Relaxed point defects in Sr2SmNbO6 (P21/c)

Each is one defect in a periodic cell, named by the atoms that it adds and removes. Nearby atoms may have rearranged, and its site needn't be the most stable one. Unless it was free, the lattice is the bulk crystal's, which may come from another functional.

Sm in place of one O atom (Nb8O47Sm9Sr16, charge +5), loosely relaxed in r2SCAN:
80
Lattice="-11.6908 0 -0.0017 -5.8056 5.9697 8.3245 5.8056 5.9697 -8.3245" pbc="T T T"
Sr 2.924 5.719 -6.169
Sr -2.942 5.694 -6.131
O -6.298 6.028 -6.123
O -0.47 6.15 -6.102
O -4.256 7.169 -4.584
O 0.982 4.273 -4.506
O -4.651 4.399 -4.526
O 1.623 7.087 -4.438
Sm -2.902 3.04 -4.229
Nb -5.803 5.997 -4.171
Nb -0.016 5.973 -4.182
Sm -8.857 3.004 -4.017
O -7.428 4.786 -3.955
O -6.935 7.64 -3.864
O -1.639 4.884 -3.764
O -1.148 7.607 -3.809
Sr -0.384 3.115 -2.283
Sr -5.561 3.157 -2.255
O -5.407 5.753 -2.258
Sr -8.511 6.408 -2.295
Sr -0.017 9.211 -2.27
O 0.614 5.672 -2.095
Sr -2.937 6.32 -2.147
Sr -5.99 9.187 -2.054
O -3.591 8.967 -2.046
O -3.06 2.786 -1.942
O -9.295 8.776 -1.93
O -9.527 2.932 -1.659
O -1.499 8.101 -0.781
O -6.74 1.869 -0.531
O -7.25 7.707 -0.451
O -7.974 4.598 -0.36
Sm -10.235 4.721 -0.401
O -1.497 4.646 -0.262
O -7.773 10.588 -0.308
O -2.034 10.76 -0.225
O -1.022 1.957 -0.144
Nb -3.08 9.059 -0.059
Nb -8.329 2.582 0.004
Nb -2.814 2.953 0.034
Sm -5.864 5.922 -0.042
Nb -8.78 8.961 -0.015
Sm -5.728 11.837 -0.003
Sm -11.677 11.862 -0.009
O -4.432 4.086 0.221
Sm -0.51 6.594 0.201
O -3.934 7.191 0.235
O -4.834 9.863 0.231
O -9.563 1.132 0.313
O -9.893 6.812 0.288
O -3.88 1.296 0.352
O -10.525 9.807 0.4
O -8.146 3.033 1.829
O -8.247 8.828 1.897
O -2.67 9.095 1.93
O -2.466 3.166 1.976
Sr -5.592 2.707 2.097
Sr -3.149 5.72 2.121
Sr -5.707 8.611 2.123
Sr -11.797 2.636 2.215
O -6.115 6.059 2.188
Sr -8.621 6.139 2.327
O -12.471 6.526 2.342
Sr -11.868 9.049 2.369
O -10.531 4.563 3.293
O -4.734 4.272 3.79
O -4.185 7.081 3.958
O -10.181 7.304 3.955
Sm -8.805 3.086 4.108
Nb -11.711 6.03 4.148
Sm -14.596 3.023 4.172
Nb -5.805 5.935 4.173
O -6.979 7.539 4.358
O -13.214 4.771 4.524
O -7.458 4.851 4.473
O -12.862 7.612 4.773
O -11.136 5.709 6.053
O -5.345 5.742 6.105
Sr -14.568 6.078 6.124
Sr -8.711 6.171 6.199

Sm in place of one O atom (Nb8O47Sm9Sr16, charge +2, atomic moments summing to 0.8 μB), loosely relaxed in r2SCAN:
80
Lattice="-11.6908 0 -0.0017 -5.8056 5.9697 8.3245 5.8056 5.9697 -8.3245" pbc="T T T"
Sr -3.045 5.636 -6.223
Sr 2.433 5.816 -6.196
O -0.556 6.198 -6.066
O -4.825 4.216 -4.712
O -4.224 7.127 -4.568
O 1.004 4.347 -4.546
O 1.511 7.189 -4.462
Sm -2.916 2.981 -4.076
Sm 2.855 3.005 -4.11
O -7.515 4.933 -4.065
Nb -0.099 6.018 -4.12
Nb -5.823 6.202 -4.005
O -1.709 4.87 -3.773
O -6.978 7.712 -3.656
O -1.158 7.611 -3.587
Sr -5.89 3.202 -2.17
O -5.255 5.611 -2.199
O 0.511 5.76 -2.228
Sr -0.102 3.319 -2.145
Sr -8.794 6.273 -2.116
Sr -2.878 6.292 -2.03
Sr -5.82 9.264 -2.046
O -9.408 2.721 -1.922
O -3.496 2.724 -1.911
O -9.38 8.838 -1.916
O -3.343 8.934 -1.924
Sr -0.126 9.232 -1.943
O -7.168 1.88 -0.485
O -7.704 4.652 -0.528
O -1.873 4.661 -0.469
O -1.291 1.926 -0.42
O -7.137 7.908 -0.423
Sm 0.135 0.264 -0.284
O -7.791 10.674 -0.316
O -1.322 7.826 -0.214
O -1.723 10.677 -0.196
Sm -0.026 5.911 -0.053
Nb -8.743 8.969 -0.056
Sm -5.921 0.062 0.007
Nb -8.763 3.005 -0.028
Nb -2.952 3.015 0.006
Sm -5.875 5.966 -0.026
Nb -2.947 9 0.015
O -9.779 7.184 0.26
O -4.047 7.356 0.329
O -4.583 10.147 0.345
O -10.375 4.111 0.357
O -4.515 4.192 0.386
O -9.794 1.347 0.52
O -4.1 1.411 0.452
O -10.537 10.079 0.524
O -8.166 3.236 1.896
O -2.388 3.191 1.926
O -8.385 8.959 1.944
Sr -5.748 2.797 2.039
Sr -2.948 5.783 2.025
O -2.584 9.211 1.992
Sr -11.641 2.849 2.056
Sr -8.745 5.652 2.056
Sr -10.961 8.062 2.12
Sr -5.79 8.706 2.078
Sm -12.337 10.432 2.081
O -12.071 5.914 2.243
O -6.382 6.188 2.186
O -4.679 4.399 3.575
O -4.214 7.155 3.701
O -10.604 4.194 3.877
O -9.929 6.935 3.919
Sm -8.685 3.007 4.124
Nb -5.797 5.984 4.098
Sm -2.953 3.049 4.158
Nb -11.663 5.867 4.228
O -7.385 4.837 4.543
O -12.749 7.567 4.484
O -13.261 4.786 4.637
O -6.867 7.633 4.598
O -5.15 5.692 5.997
O -11.158 5.783 6.154
Sr -14.442 6.25 6.189
Sr -8.713 6.165 6.248

Sm in place of one O atom (Nb8O47Sm9Sr16, charge +4, atomic moments summing to 0.5 μB), loosely relaxed in r2SCAN:
80
Lattice="-11.6908 0 -0.0017 -5.8056 5.9697 8.3245 5.8056 5.9697 -8.3245" pbc="T T T"
Sr -3.023 5.662 -6.24
Sr 2.367 5.808 -6.186
O -0.488 6.159 -6.057
O -4.897 4.385 -4.813
O -4.306 7.139 -4.576
O 1.037 4.351 -4.503
O 1.506 7.197 -4.429
O -7.497 4.99 -4.306
Sm -2.88 2.982 -4.071
Sm 2.859 2.989 -4.1
Nb -0.103 6.024 -4.095
Nb -5.794 6.083 -3.974
O -1.71 4.873 -3.773
O -6.953 7.607 -3.679
O -1.18 7.597 -3.585
O -5.261 5.647 -2.221
O 0.488 5.77 -2.205
Sr -0.1 3.334 -2.124
Sr -8.827 6.266 -2.115
Sr -5.841 9.259 -2.092
Sr -5.856 3.086 -2.002
Sr -2.824 6.258 -2.004
Sr -0.119 9.227 -1.971
O -9.419 2.68 -1.907
O -3.451 2.78 -1.915
O -9.368 8.821 -1.913
O -3.354 8.924 -1.924
O -7.67 4.596 -0.608
Sm 0.182 0.286 -0.372
O -7.212 1.814 -0.424
O -1.288 1.921 -0.39
O -1.859 4.673 -0.399
O -7.122 7.912 -0.422
O -7.812 10.676 -0.307
O -1.313 7.878 -0.222
O -1.754 10.756 -0.159
Nb -8.72 8.951 -0.063
Sm -5.926 0.02 0.017
Nb -8.78 3.003 -0.02
Nb -2.932 3.01 0.023
Sm -5.924 5.939 0.024
Sm -0.024 5.949 -0.028
Nb -3.021 8.934 -0.003
O -9.769 7.199 0.289
O -4.058 7.321 0.316
O -4.12 1.42 0.407
O -10.349 4.155 0.37
O -4.527 4.191 0.36
O -4.572 10.114 0.407
O -10.58 10.11 0.481
O -9.865 1.393 0.592
O -2.392 3.144 1.942
O -8.153 3.246 1.893
O -8.427 9.008 1.947
Sm -12.432 10.413 1.862
Sr -5.739 2.782 2.037
Sr -2.931 5.772 2.038
O -2.507 9.107 1.98
Sr -11.621 2.861 2.059
Sr -8.801 5.637 2.102
Sr -10.932 8.116 2.147
Sr -5.827 8.725 2.13
O -6.427 6.198 2.192
O -12.05 5.961 2.263
O -4.659 4.417 3.556
O -4.231 7.187 3.664
O -10.568 4.231 3.869
O -9.935 6.982 3.943
Sm -8.678 3.001 4.111
Nb -5.792 5.976 4.076
Sm -2.946 3.036 4.161
Nb -11.652 5.886 4.239
O -12.727 7.585 4.533
O -13.231 4.768 4.619
O -7.363 4.825 4.559
O -6.874 7.643 4.595
O -5.098 5.705 5.957
O -11.152 5.78 6.165
Sr -14.395 6.243 6.174
Sr -8.707 6.184 6.26

Nb in place of one O atom (Nb9O47Sm8Sr16, charge +1), loosely relaxed in r2SCAN:
80
Lattice="-11.6908 0 -0.0017 -5.8056 5.9697 8.3245 5.8056 5.9697 -8.3245" pbc="T T T"
Sr 2.641 5.859 -6.297
Sr -3.022 5.747 -6.238
O -0.55 6.158 -6.11
Nb -6.147 4.499 -5.696
O 1.149 4.356 -4.712
O -4.071 7.162 -4.453
O 1.537 7.16 -4.537
O -4.679 4.429 -4.289
Nb -0.032 5.944 -4.176
Nb -5.801 6.306 -4.112
O -7.013 7.858 -3.88
O -1.576 4.732 -3.811
O -7.343 4.808 -3.822
O -1.115 7.528 -3.616
O 0.656 5.62 -2.309
Sr -2.947 6.172 -2.2
Sr 0.001 3.145 -2.126
Sr -5.935 3.415 -2.123
O -5.443 6.068 -2.079
Sr -8.65 6.208 -2.095
Sr -5.817 9.127 -2.104
O -3.541 2.737 -1.953
O -9.169 2.894 -2.005
Sr -0.203 9.237 -2.023
O -3.356 8.772 -1.884
O -9.472 8.875 -1.851
O -1.84 4.571 -0.564
O -7.076 1.912 -0.458
O -1.778 10.626 -0.498
O -7.666 4.716 -0.357
O -7.198 7.951 -0.358
O -7.878 10.7 -0.351
O -1.314 1.853 -0.296
O -1.316 7.733 -0.266
Sm -0.005 5.821 -0.205
Sm 0.05 0.073 -0.08
Nb -2.973 2.991 -0.058
Nb -8.716 2.985 -0.033
Nb -8.808 8.969 0.029
Nb -2.899 9.002 0.014
Sm -5.841 6.062 0.093
O -9.754 1.305 0.29
O -4.113 1.366 0.344
O -10.372 4.05 0.321
O -4.529 4.22 0.31
O -9.836 7.2 0.317
O -4.507 10.149 0.377
O -4.013 7.458 0.662
O -10.645 10.062 0.841
Sr -11.581 7.976 1.845
O -8.163 3.154 1.903
O -2.565 3.152 1.92
O -8.293 9.139 1.943
O -2.087 9.489 1.898
Sr -5.716 2.726 1.97
Sr -8.828 5.64 2.002
Sr -11.797 3.023 2.061
Sr -2.983 5.674 2.117
Sr -5.824 8.797 2.087
O -12.157 5.666 2.159
O -6.475 6.305 2.294
O -4.795 4.394 3.597
O -10.082 7.002 3.686
O -10.555 4.208 3.848
O -4.224 7.163 3.824
Sm -8.644 3.012 4.131
Sm -8.778 8.865 4.148
Sm -2.855 9.002 4.079
Sm -3.05 3.053 4.234
Nb -11.683 5.85 4.186
Nb -5.844 6.01 4.159
O -12.727 7.558 4.37
O -13.36 4.849 4.54
O -7.393 4.835 4.63
O -6.963 7.595 4.712
O -11.171 5.682 6.083
O -5.208 5.765 6.098
Sr -14.521 6.31 6.186
Sr -8.714 6.194 6.256
Sm -11.738 5.965 8.288

Nb in place of one O atom (Nb9O47Sm8Sr16, charge +3), loosely relaxed in r2SCAN:
80
Lattice="-11.6908 0 -0.0017 -5.8056 5.9697 8.3245 5.8056 5.9697 -8.3245" pbc="T T T"
Sr -2.979 5.793 -6.304
Sr 2.607 5.894 -6.256
O -0.52 6.143 -6.115
Nb -6.192 4.56 -5.698
O -4.433 7.343 -4.879
O 1.153 4.369 -4.695
O 1.491 7.183 -4.453
O -4.602 4.591 -4.371
Nb -0.053 5.926 -4.183
Sm 2.777 9.019 -4.068
O -7.357 4.893 -3.938
Nb -5.767 6.37 -3.92
O -1.549 4.679 -3.785
O -1.253 7.453 -3.66
O -7.101 7.752 -3.571
O 0.576 5.647 -2.285
Sr -0.02 3.146 -2.141
Sr -5.938 3.322 -2.127
O -5.262 5.887 -2.086
Sr -8.721 6.114 -2.123
Sr -2.8 6.064 -2.065
Sr -0.207 9.168 -2.145
Sr -5.845 9.281 -2.096
O -9.15 2.972 -2.024
O -3.515 2.804 -1.939
O -3.442 8.641 -1.895
O -9.484 8.923 -1.799
O -1.783 10.55 -0.618
O -7.088 1.889 -0.447
O -1.773 4.541 -0.436
O -7.601 4.693 -0.382
O -7.081 7.926 -0.407
O -1.335 1.827 -0.336
O -1.303 7.734 -0.279
O -7.859 10.69 -0.34
Sm 0.033 5.823 -0.162
Nb -2.903 8.987 -0.064
Nb -8.705 2.989 -0.039
Nb -2.968 2.963 -0.021
Nb -8.645 8.882 -0.011
Sm -5.786 6.014 0.102
O -9.797 1.322 0.202
O -10.309 4.106 0.348
O -9.798 7.254 0.348
O -4.117 1.369 0.357
O -4.472 4.219 0.396
O -4.458 10.155 0.389
O -3.965 7.451 0.689
O -10.767 10.317 1.088
Sr -11.591 7.997 1.845
O -8.184 3.11 1.9
O -8.305 9.167 1.907
Sr -5.732 2.732 2
Sr -11.734 3.012 2.03
O -2.518 3.057 1.971
O -2.021 9.522 1.965
Sr -8.816 5.625 2.058
Sr -2.97 5.635 2.128
Sr -5.793 8.784 2.093
O -12.147 5.691 2.183
O -6.461 6.293 2.253
O -4.792 4.37 3.623
O -10.092 7.042 3.687
O -4.256 7.159 3.81
O -10.574 4.235 3.903
Sm -8.722 2.961 4.12
Nb -5.867 5.984 4.124
Sm -8.792 8.903 4.133
Sm -2.905 8.957 4.068
Nb -11.685 5.89 4.186
O -12.745 7.584 4.375
O -7.446 4.79 4.517
O -13.328 4.834 4.58
O -6.993 7.568 4.679
O -5.236 5.712 6.048
O -11.16 5.778 6.09
Sr -8.716 6.218 6.182
Sr -14.529 6.305 6.192
Sm -5.805 6.052 8.137
Sm -11.717 5.977 8.285

Nb in place of one O atom (Nb9O47Sm8Sr16, charge +5), loosely relaxed in r2SCAN:
80
Lattice="-11.6908 0 -0.0017 -5.8056 5.9697 8.3245 5.8056 5.9697 -8.3245" pbc="T T T"
Sr -2.909 5.796 -6.276
Sr 2.526 5.663 -6.23
O -0.427 6.34 -6.173
O -6.875 6.506 -5.82
O -4.962 4.465 -5.047
O 0.958 4.321 -4.553
O -4.368 7.219 -4.644
O 1.613 7.114 -4.494
Sm -3.196 3.158 -4.356
Nb -0.06 6.099 -4.224
Sm -8.674 8.821 -4.187
Sm -8.82 3.02 -4.106
O -1.814 5.044 -4.057
Nb -5.921 6.014 -4.106
Sm -2.943 8.972 -4.076
O -1.042 7.735 -3.747
O -7.411 4.725 -3.554
O -6.95 7.532 -3.344
Sr -0.687 3.51 -2.57
Sr -5.768 3.089 -2.261
O -5.086 5.566 -2.323
O 0.38 5.753 -2.295
O -3.157 2.815 -2.053
Sr -8.822 6.314 -2.128
Sr -2.762 6.291 -2.091
Sr -0.003 9.275 -1.999
O -3.486 8.684 -1.884
O -9.186 8.912 -1.942
Sr -5.913 9.246 -1.938
O -9.195 2.345 -1.745
Nb -10.853 1.792 -0.836
O -1.829 4.61 -0.485
O -1.863 10.533 -0.473
O -7.784 4.865 -0.416
O -7.691 10.687 -0.379
O -6.917 2.076 -0.301
O -1.314 7.717 -0.252
O -0.984 1.896 -0.231
Sm -5.731 6.016 -0.194
O -7.091 7.828 -0.236
Sm -11.642 5.837 -0.051
Nb -3.003 3.047 -0.02
Nb -8.753 8.941 0.001
Nb -2.947 8.907 0.026
Nb -8.389 3.198 0.085
O -3.791 1.248 0.196
O -10.435 3.588 0.174
O -4.649 3.979 0.168
O -9.795 7.215 0.304
O -10.449 9.913 0.389
O -4.556 10.083 0.355
O -4.027 7.29 0.53
Sm -11.977 11.442 0.683
O -8.164 3.201 1.947
O -2.562 3.287 1.89
O -8.198 9.194 1.904
Sr -11.727 8.406 2.007
Sr -5.791 8.709 2.026
O -2.386 9.224 1.979
O -6.188 5.74 2.15
Sr -5.653 2.901 2.232
Sr -2.869 5.82 2.157
O -12.106 5.884 2.155
Sr -8.721 5.977 2.181
Sr -11.742 2.974 2.27
O -10.265 4.52 3.637
O -10.196 7.293 3.687
O -4.285 7.141 3.877
Nb -5.853 5.961 3.993
O -4.523 4.435 4.126
Nb -11.587 5.929 4.149
O -7.079 7.529 4.233
O -12.986 4.543 4.445
O -12.909 7.433 4.404
O -7.247 4.77 4.715
Sr -14.535 5.768 5.928
O -11.07 5.873 6.048
Sr -8.583 6.258 6.242
O -5.226 6.049 6.675
Sm -11.621 6.005 8.259

Nb in place of one O atom (Nb9O47Sm8Sr16, charge +7), loosely relaxed in r2SCAN:
80
Lattice="-11.6908 0 -0.0017 -5.8056 5.9697 8.3245 5.8056 5.9697 -8.3245" pbc="T T T"
Sr -2.954 5.674 -6.14
Sr 2.7 5.886 -6.131
O -0.543 6.31 -6.144
O -6.55 6.322 -5.918
O 1.083 4.453 -4.645
O -4.79 4.291 -4.54
O -4.281 7.123 -4.535
O 1.528 7.256 -4.507
Sm -3.015 3.06 -4.199
Nb -0.022 6.07 -4.236
Nb -5.896 6.013 -4.066
Sm -8.721 8.95 -4.134
O -1.721 4.972 -3.943
O -1.133 7.745 -3.864
O -7.449 4.779 -3.625
O -6.983 7.589 -3.544
Sr -5.832 3.194 -2.261
O 0.414 5.937 -2.271
O -5.238 5.709 -2.192
Sr -0.021 9.12 -2.156
O -9.381 2.354 -2.069
Sr -0.751 3.868 -2.095
Sr -8.762 6.366 -2.114
Sr -2.892 6.35 -2.138
Sr -5.943 9.213 -1.991
O -3.091 2.876 -1.895
O -3.576 8.691 -1.933
O -9.218 8.948 -1.881
Nb 0.558 1.535 -1.567
O -1.832 10.437 -0.89
O -7.259 1.842 -0.494
O -7.838 4.756 -0.456
O -1.304 7.785 -0.392
O -0.876 1.493 -0.321
O -7.111 7.817 -0.325
O -1.941 4.708 -0.212
O -7.599 10.599 -0.208
Nb -8.622 3.114 -0.108
O -10.621 3.168 -0.138
Sm -5.766 6.065 -0.075
Sm -5.784 0.036 0.029
Sm -0.007 6.096 -0.023
Nb -2.926 8.981 -0.042
Nb -3.155 3.082 0.094
Nb -8.73 8.958 0.055
O -3.835 1.255 0.219
O -9.809 7.253 0.324
O -4.786 3.967 0.355
O -4.457 10.166 0.368
O -3.973 7.361 0.536
Sm -0.399 11.242 0.511
O -10.268 10.047 0.699
O -8.485 3.083 1.781
O -2.088 9.534 1.758
O -2.467 3.06 1.912
Sr -5.744 8.816 1.962
O -8.163 8.917 2.025
Sr -11.698 2.755 2.099
Sr -2.752 5.774 2.124
Sr -8.822 5.888 2.128
O -12.007 6.104 2.165
O -6.395 6.21 2.179
Sr -11.537 8.538 2.232
Sr -5.933 2.789 2.251
O -10.477 4.388 3.615
O -4.226 7.119 3.707
O -4.708 4.361 3.843
Nb -5.769 5.927 3.903
O -9.968 7.12 3.943
Sm -2.877 9.009 4.042
Nb -11.575 5.918 4.126
Sm -8.814 3.028 4.223
O -13.188 4.765 4.315
O -12.769 7.601 4.363
O -7.391 4.966 4.463
O -6.416 7.53 5.199
O -11.305 5.805 6.087
Sr -14.082 6.022 6.142
Sr -8.736 6.255 6.237
O -16.471 5.742 6.862

Nb in place of one O atom (Nb9O47Sm8Sr16, charge -1), loosely relaxed in r2SCAN:
80
Lattice="-11.6908 0 -0.0017 -5.8056 5.9697 8.3245 5.8056 5.9697 -8.3245" pbc="T T T"
Sr 2.764 5.636 -6.224
Sr -3.001 5.748 -6.235
O -0.564 6.233 -6.122
O -6.568 6.316 -6.007
O -4.904 4.316 -4.762
O 0.95 4.277 -4.594
O 1.596 7.073 -4.582
O -4.266 7.102 -4.531
Sm 2.848 2.988 -4.153
Nb -0.06 6.024 -4.213
Nb -5.91 5.978 -4.145
Sm -8.78 8.886 -4.136
Sm -2.921 8.948 -4.103
O -1.815 4.968 -3.947
O -7.539 4.85 -3.77
O -1.053 7.666 -3.662
O -6.947 7.606 -3.573
Sr -0.693 3.476 -2.405
O -5.276 5.65 -2.259
O 0.456 5.723 -2.281
Sr -5.957 3.183 -2.101
Sr -8.761 6.189 -2.053
Sr -2.908 6.278 -2.079
O -8.859 2.678 -1.963
O -3.29 2.784 -2.021
Sr -5.927 9.236 -2.024
Sr -0.053 9.299 -2.048
O -3.52 8.729 -1.902
O -9.316 8.75 -1.917
Nb -10.628 2.166 -0.864
O -1.897 4.708 -0.453
O -7.64 10.587 -0.494
O -1.91 10.61 -0.484
O -7.696 4.763 -0.413
O -7.101 7.818 -0.312
O -1.254 7.845 -0.342
O -6.793 1.951 -0.168
O -1.039 2.084 -0.239
Nb -2.877 2.942 0.013
Sm -5.819 5.915 -0.034
Sm 0.025 5.863 -0.041
Nb -8.751 8.929 0.003
Nb -2.919 8.929 0.013
Sm -5.816 11.916 0.001
Nb -8.502 2.954 0.139
Sm -11.791 11.777 0.209
O -3.829 1.197 0.291
O -4.521 4.058 0.326
O -10.335 4.08 0.373
O -9.833 7.272 0.422
O -3.986 7.266 0.426
O -4.549 10.05 0.439
O -10.37 10.07 0.394
O -8.183 9.219 1.902
O -2.358 9.166 1.937
O -2.474 3.179 1.961
Sr -8.757 5.655 2.041
Sr -11.682 8.555 1.983
Sr -5.801 8.602 2.049
Sr -5.701 2.798 2.116
O -8.113 3.133 2.096
Sr -2.995 5.668 2.059
Sr -11.687 2.836 2.173
O -12.228 6.011 2.176
O -6.254 5.956 2.234
O -10.469 4.356 3.74
O -10.062 7.089 3.659
O -4.176 7.069 3.766
O -4.681 4.313 3.974
Sm -8.929 8.971 4.019
Nb -11.664 5.944 4.106
Nb -5.819 6.018 4.215
O -7.009 7.634 4.34
O -12.74 7.595 4.433
O -13.199 4.712 4.487
O -7.376 4.82 4.671
O -11.161 5.837 6.069
Sr -14.479 6.071 6.098
O -5.296 6.052 6.229
Sr -8.724 6.221 6.205

Nb in place of one O atom (Nb9O47Sm8Sr16, charge +2, atomic moments summing to 0.9 μB), loosely relaxed in r2SCAN:
80
Lattice="-11.6908 0 -0.0017 -5.8056 5.9697 8.3245 5.8056 5.9697 -8.3245" pbc="T T T"
Sr -3.01 5.787 -6.301
Sr 2.641 5.888 -6.267
O -0.555 6.135 -6.109
Nb -6.148 4.521 -5.692
O -4.411 7.377 -4.865
O 1.169 4.377 -4.713
O 1.485 7.189 -4.498
O -4.556 4.618 -4.368
Nb -0.044 5.922 -4.182
Sm 2.769 9.019 -4.069
Nb -5.77 6.351 -3.993
O -7.329 4.843 -3.862
O -1.535 4.675 -3.765
O -1.235 7.459 -3.647
O -7.106 7.744 -3.618
O 0.613 5.647 -2.293
Sr -0.012 3.138 -2.127
Sr -5.943 3.352 -2.123
O -5.309 5.945 -2.099
Sr -2.831 6.08 -2.08
Sr -8.689 6.158 -2.101
Sr -5.854 9.236 -2.083
Sr -0.209 9.182 -2.11
O -9.157 2.948 -2.016
O -3.525 2.793 -1.937
O -3.43 8.663 -1.892
O -9.491 8.909 -1.816
O -1.79 10.568 -0.604
O -1.778 4.537 -0.47
O -7.086 1.894 -0.448
O -7.612 4.698 -0.375
O -7.153 7.943 -0.38
O -1.338 1.814 -0.317
O -1.311 7.724 -0.291
O -7.87 10.702 -0.345
Sm 0.032 5.826 -0.171
Nb -8.705 2.988 -0.035
Nb -2.966 2.966 -0.024
Nb -8.738 8.931 0.02
Nb -2.899 8.99 -0.028
Sm -5.806 6.043 0.092
O -9.799 1.324 0.223
O -10.321 4.094 0.347
O -4.121 1.372 0.368
O -4.481 4.233 0.374
O -9.805 7.225 0.353
O -4.483 10.147 0.374
O -3.984 7.45 0.681
O -10.689 10.152 0.927
Sr -11.588 7.993 1.84
O -8.178 3.122 1.905
O -8.278 9.166 1.933
O -2.042 9.504 1.906
Sr -5.731 2.731 1.993
Sr -11.733 3.016 2.034
O -2.524 3.083 1.962
Sr -8.809 5.631 2.054
Sr -2.976 5.646 2.124
Sr -5.8 8.789 2.093
O -12.158 5.693 2.183
O -6.453 6.3 2.261
O -4.795 4.378 3.618
O -10.097 7.041 3.692
O -4.241 7.167 3.821
O -10.56 4.245 3.886
Sm -8.708 2.973 4.138
Nb -5.857 5.998 4.134
Sm -8.79 8.899 4.137
Sm -2.864 8.984 4.067
Nb -11.687 5.878 4.189
O -12.752 7.565 4.409
O -7.438 4.809 4.533
O -13.337 4.827 4.575
O -6.986 7.578 4.688
O -11.163 5.746 6.095
O -5.235 5.734 6.06
Sr -8.715 6.216 6.2
Sr -14.529 6.313 6.185
Sm -5.778 6.013 8.179
Sm -11.722 5.972 8.293

Nb in place of one O atom (Nb9O47Sm8Sr16, charge +4, atomic moments summing to 0.8 μB), loosely relaxed in r2SCAN:
80
Lattice="-11.6908 0 -0.0017 -5.8056 5.9697 8.3245 5.8056 5.9697 -8.3245" pbc="T T T"
Sr -2.982 5.763 -6.303
Sr 2.553 5.915 -6.274
O -0.517 6.168 -6.122
Nb -6.246 4.575 -5.722
O 1.142 4.378 -4.689
O -4.387 7.247 -4.744
O -4.743 4.427 -4.451
O 1.504 7.178 -4.442
Nb -0.062 5.944 -4.19
O -1.604 4.724 -3.854
O -7.35 4.914 -3.911
Nb -5.802 6.379 -3.823
O -1.228 7.489 -3.657
O -7.059 7.76 -3.555
O 0.51 5.644 -2.284
Sr -0.035 3.163 -2.133
Sr -5.929 3.264 -2.13
O -5.19 5.813 -2.101
Sr -8.794 6.07 -2.09
Sr -2.746 6.101 -2.066
Sr -0.189 9.172 -2.129
Sr -5.84 9.356 -2.077
O -9.17 2.979 -2.025
O -3.498 2.814 -1.941
O -3.455 8.643 -1.888
O -9.464 8.916 -1.816
O -1.789 10.562 -0.603
O -7.12 1.872 -0.463
O -1.779 4.545 -0.441
O -7.583 4.677 -0.378
O -7.044 7.911 -0.438
O -1.34 1.829 -0.33
O -7.838 10.669 -0.347
O -1.299 7.756 -0.249
Sm 0.013 5.827 -0.142
Nb -2.908 8.99 -0.074
Nb -8.714 2.985 -0.04
Nb -2.966 2.976 -0.014
Nb -8.611 8.854 -0.047
Sm -5.772 6.006 0.107
O -9.815 1.327 0.237
O -10.311 4.116 0.33
O -9.778 7.227 0.299
O -4.14 1.395 0.35
O -4.457 4.228 0.426
O -4.456 10.171 0.392
O -3.969 7.468 0.7
O -10.846 10.359 1.081
O -8.216 3.104 1.906
Sr -11.49 7.999 1.859
O -8.373 9.136 1.884
Sr -5.756 2.753 2.001
Sr -11.7 2.993 2.027
O -2.483 3.039 1.974
Sr -8.807 5.617 2.043
O -2.009 9.556 1.989
Sr -2.949 5.654 2.129
Sr -5.795 8.788 2.09
O -12.125 5.698 2.179
O -6.455 6.286 2.244
O -4.775 4.375 3.614
O -10.064 7.018 3.693
O -4.252 7.161 3.802
O -10.587 4.218 3.919
Sm -8.713 2.971 4.126
Nb -5.859 5.981 4.114
Sm -8.768 8.887 4.145
Sm -2.924 8.952 4.076
Sm -3.033 3.06 4.239
Nb -11.679 5.894 4.177
O -12.73 7.605 4.325
O -7.43 4.792 4.527
O -13.317 4.835 4.585
O -6.976 7.571 4.675
O -5.209 5.707 6.033
O -11.169 5.829 6.088
Sr -8.722 6.226 6.185
Sr -14.514 6.301 6.19
Sm -5.805 6.072 8.087
Sm -11.723 5.993 8.289

Nb in place of one O atom (Nb9O47Sm8Sr16, charge +6, atomic moments summing to 0.7 μB), loosely relaxed in r2SCAN:
80
Lattice="-11.6908 0 -0.0017 -5.8056 5.9697 8.3245 5.8056 5.9697 -8.3245" pbc="T T T"
Sr -2.935 5.664 -6.121
Sr 2.783 5.721 -6.141
O -0.542 6.313 -6.147
O -6.462 6.21 -6.009
O 1.594 7.191 -4.573
O -4.762 4.277 -4.525
O 1.032 4.418 -4.493
O -4.28 7.122 -4.53
Nb -0.014 6.108 -4.253
Sm -8.786 2.986 -4.152
Sm -2.966 3.016 -4.196
Nb -5.873 5.982 -4.087
O -1.761 5.037 -3.973
O -1.096 7.812 -3.919
O -7.465 4.797 -3.692
O -6.966 7.582 -3.63
O 0.34 6.105 -2.261
Sr -5.792 3.173 -2.229
O -5.28 5.721 -2.193
Sr -0.798 3.955 -2.144
Sr -8.76 6.368 -2.147
Sr -2.927 6.364 -2.1
Sr -0.013 9.04 -2.09
Sr -5.911 9.176 -1.999
O -9.291 2.234 -1.949
O -3.15 2.906 -1.894
O -3.493 8.747 -1.915
O -9.179 8.969 -1.901
Nb 0.544 1.666 -1.68
O -1.822 10.491 -0.604
O -7.802 4.73 -0.492
O -0.907 1.731 -0.411
O -7.211 1.859 -0.409
O -7.118 7.763 -0.38
O -10.608 3.499 -0.257
O -1.288 7.779 -0.284
O -1.97 4.762 -0.236
O -7.54 10.555 -0.205
Nb -8.633 3.12 -0.104
Sm -5.746 0.023 0.032
Sm -11.655 6.005 0.019
Sm -5.799 6 -0.03
Nb -2.921 8.929 0.029
Nb -3.092 3.064 0.101
Nb -8.688 8.915 0.06
O -3.772 1.237 0.271
O -9.797 7.249 0.323
Sm -11.863 11.491 0.289
O -4.739 3.939 0.365
O -4.016 7.296 0.438
O -4.464 10.13 0.418
O -10.233 10.082 0.612
O -8.573 3.068 1.789
O -2.359 3.137 1.903
O -8.127 8.899 2.005
O -2.365 9.184 1.954
Sr -11.628 2.746 2.069
Sr -2.774 5.843 2.112
Sr -5.683 8.749 2.056
Sr -5.96 2.798 2.21
Sr -8.812 5.899 2.188
O -12.027 6.17 2.194
O -6.377 6.173 2.246
Sr -11.631 8.627 2.198
O -10.502 4.397 3.611
O -4.721 4.313 3.807
O -4.253 7.122 3.764
Nb -5.772 5.882 4.029
O -9.98 7.134 3.954
Sm -14.526 2.974 4.135
Sm -8.818 3.039 4.225
Nb -11.603 5.944 4.161
O -13.2 4.78 4.36
O -12.749 7.608 4.445
O -7.452 4.947 4.474
O -6.588 7.614 5.092
O -11.236 5.776 6.104
Sr -14.216 5.858 6.223
O -5.099 5.735 6.272
Sr -8.695 6.245 6.271
